Relaxed surfaces of As2CoTcO6 (C2/c)

Miller indices refer to the conventional cell with roughly a = 9.5 Å, b = 5.9 Å, c = 9.5 Å, beta = 102.4°. A slab's termination, or an adsorbate's site, needn't be the most stable one. Unless it was free, the lattice is the bulk crystal's, which may come from another functional.

A (100) slab with CO added as an adsorbate (8 As, 1 C, 4 Co, 25 O and 4 Tc atoms), relaxed in r2SCAN+U with the first 11 atoms held:
42
Lattice="6.0364 0 0 0 9.4642 0 0 0 23.7136" pbc="T T F"
O 1.114 0.638 6.731
O 5.192 5.425 6.748
Co 4.672 7.312 6.706
As 5.527 1.199 7.22
As 0.848 5.696 7.424
O 0.444 7.478 7.36
O 5.907 2.852 7.612
O 3.061 3.215 7.576
O 3.241 7.942 7.703
Tc 1.547 8.967 8.245
Tc 4.591 4.166 8.305
O 5.912 0.446 8.9
O 0.19 5.307 9.048
O 3.318 5.557 9.023
O 2.737 0.847 9.061
As 2.392 2.597 9.126
As 3.647 7.219 9.428
O 4.093 2.946 9.814
O 1.943 7.635 9.814
Co 5.061 1.334 10.496
Co 0.96 6.121 10.717
O 1.936 4.521 11.411
O 4.074 9.286 11.404
As 2.373 0.251 11.802
As 3.632 4.877 12.097
O 2.723 1.92 12.174
O 5.861 2.142 12.161
O 3.259 6.623 12.174
O 0.083 6.987 12.311
Tc 1.453 3.285 12.915
Tc 4.462 7.961 12.976
O 2.784 9.023 13.517
O 2.978 4.241 13.645
O 0.13 4.593 13.625
As 5.227 1.729 13.784
O 5.632 9.414 13.822
As 0.487 6.256 13.987
O 0.885 2.01 14.464
O 4.903 6.82 14.493
Co 1.359 0.094 14.642
C 1.663 8.806 16.403
O 1.861 8.337 17.409

A (100) slab (8 As, 4 Co, 24 O and 4 Tc atoms), relaxed in r2SCAN+U with the first 11 atoms held:
40
Lattice="6.0364 0 0 0 9.4642 0 0 0 23.7136" pbc="T T F"
O 1.114 0.638 6.731
O 5.192 5.425 6.748
Co 4.672 7.312 6.706
As 5.527 1.199 7.22
As 0.848 5.696 7.424
O 0.444 7.478 7.36
O 5.907 2.852 7.612
O 3.061 3.215 7.576
O 3.241 7.942 7.703
Tc 1.547 8.967 8.245
Tc 4.591 4.166 8.305
O 5.912 0.448 8.9
O 0.19 5.307 9.048
O 3.318 5.556 9.021
O 2.734 0.847 9.066
As 2.389 2.598 9.125
As 3.648 7.218 9.428
O 4.089 2.946 9.814
O 1.944 7.635 9.814
Co 5.062 1.339 10.495
Co 0.961 6.121 10.72
O 1.931 4.515 11.408
O 4.078 9.292 11.404
As 2.375 0.246 11.789
As 3.631 4.864 12.094
O 2.71 1.907 12.198
O 5.836 2.153 12.167
O 3.281 6.614 12.152
O 0.105 7.009 12.314
Tc 1.435 3.293 12.917
Tc 4.473 7.957 12.969
O 2.782 8.983 13.515
O 2.966 4.244 13.644
O 0.118 4.606 13.613
As 5.174 1.763 13.789
O 5.578 9.445 13.854
As 0.492 6.261 13.996
Co 1.347 0.143 14.512
O 0.832 2.031 14.466
O 4.903 6.82 14.483

A (100) slab with H2O added as an adsorbate (8 As, 4 Co, 2 H, 25 O and 4 Tc atoms), relaxed in r2SCAN+U with the first 11 atoms held:
43
Lattice="6.0364 0 0 0 9.4642 0 0 0 23.7136" pbc="T T F"
O 1.114 0.638 6.731
O 5.192 5.425 6.748
Co 4.672 7.312 6.706
As 5.527 1.199 7.22
As 0.848 5.696 7.424
O 0.444 7.478 7.36
O 5.907 2.852 7.612
O 3.061 3.215 7.576
O 3.241 7.942 7.703
Tc 1.547 8.967 8.245
Tc 4.591 4.166 8.305
O 5.912 0.448 8.904
O 0.191 5.303 9.045
O 3.322 5.564 9.015
O 2.738 0.843 9.057
As 2.395 2.591 9.128
As 3.654 7.226 9.421
O 4.094 2.944 9.811
O 1.955 7.64 9.823
Co 5.065 1.343 10.512
Co 0.965 6.12 10.687
O 1.991 4.569 11.403
O 4.086 9.266 11.42
As 2.386 0.224 11.874
O 5.865 2.237 12.136
As 3.692 4.904 12.09
O 2.736 1.911 12.158
O 3.341 6.637 12.288
O 0.127 7.022 12.28
Tc 1.49 3.31 12.887
Tc 4.549 8.025 13.002
O 3.046 4.224 13.621
O 0.17 4.651 13.588
O 2.854 9.052 13.591
O 5.663 0.063 13.73
As 5.242 1.816 13.77
As 0.679 6.278 13.893
O 0.905 2.09 14.445
O 5.2 7 14.602
Co 1.377 0.167 14.676
H 5.961 7.917 15.682
O 0.599 8.51 16.171
H 1.141 7.943 16.727

A (100) slab with H2O added as an adsorbate (8 As, 4 Co, 2 H, 25 O and 4 Tc atoms), relaxed in r2SCAN+U with the first 11 atoms held:
43
Lattice="6.0364 0 0 0 9.4642 0 0 0 23.7136" pbc="T T F"
O 1.114 0.638 6.731
O 5.192 5.425 6.748
Co 4.672 7.312 6.706
As 5.527 1.199 7.22
As 0.848 5.696 7.424
O 0.444 7.478 7.36
O 5.907 2.852 7.612
O 3.061 3.215 7.576
O 3.241 7.942 7.703
Tc 1.547 8.967 8.245
Tc 4.591 4.166 8.305
O 5.914 0.448 8.904
O 0.19 5.302 9.035
O 3.321 5.569 9.047
O 2.752 0.836 9.054
As 2.405 2.579 9.131
As 3.66 7.24 9.427
O 4.106 2.932 9.817
O 1.963 7.665 9.825
Co 5.075 1.316 10.535
Co 1.064 6.073 10.632
O 1.852 4.449 11.427
O 4.076 9.287 11.49
As 2.381 0.288 11.948
O 5.854 2.017 12.229
As 3.486 4.801 12.17
O 3.162 6.575 12.194
O 2.698 1.94 12.34
O 0.101 6.867 12.256
H 0.018 5.96 12.694
Tc 1.297 3.232 12.999
Tc 4.432 7.885 12.982
O 5.947 4.622 13.554
O 2.811 8.874 13.582
O 5.802 9.161 13.748
O 2.777 4.337 13.761
Co 1.213 7.797 13.799
As 5.324 1.447 13.908
O 0.795 2.11 14.534
O 4.713 6.739 14.576
H 1.966 5.641 14.759
As 5.662 5.378 15.127
O 1.297 6.294 15.089

A (100) slab (8 As, 4 Co, 24 O and 4 Tc atoms), relaxed in r2SCAN+U with the first 11 atoms held:
40
Lattice="6.0364 0 0 0 9.4642 0 0 0 23.7136" pbc="T T F"
O 1.114 0.638 6.731
O 5.192 5.425 6.748
Co 4.672 7.312 6.706
As 5.527 1.199 7.22
As 0.848 5.696 7.424
O 0.444 7.478 7.36
O 5.907 2.852 7.612
O 3.061 3.215 7.576
O 3.241 7.942 7.703
Tc 1.547 8.967 8.245
Tc 4.591 4.166 8.305
O 5.934 0.468 8.912
O 2.772 0.832 9.021
O 0.192 5.273 9.031
As 2.428 2.56 9.13
O 3.333 5.568 9.063
As 3.625 7.257 9.432
O 4.132 2.928 9.823
O 1.921 7.64 9.803
Co 5.226 1.396 10.561
Co 0.899 6.084 10.679
O 1.864 4.535 11.524
O 4.226 9.431 11.537
As 3.542 4.985 11.933
As 2.541 0.414 11.993
O 0.036 7.088 12.073
O 3.094 6.716 12.186
O 0.011 2.09 12.296
O 2.85 2.066 12.434
Tc 4.554 7.907 12.962
Tc 1.403 3.269 13.098
Co 1.41 7.704 13.246
O 2.883 8.933 13.57
O 3.221 4.458 13.672
O 0.013 4.595 13.701
O 5.971 9.113 13.782
As 5.526 1.37 13.978
O 4.632 6.679 14.503
O 0.997 2.062 14.586
As 4.741 4.959 14.797
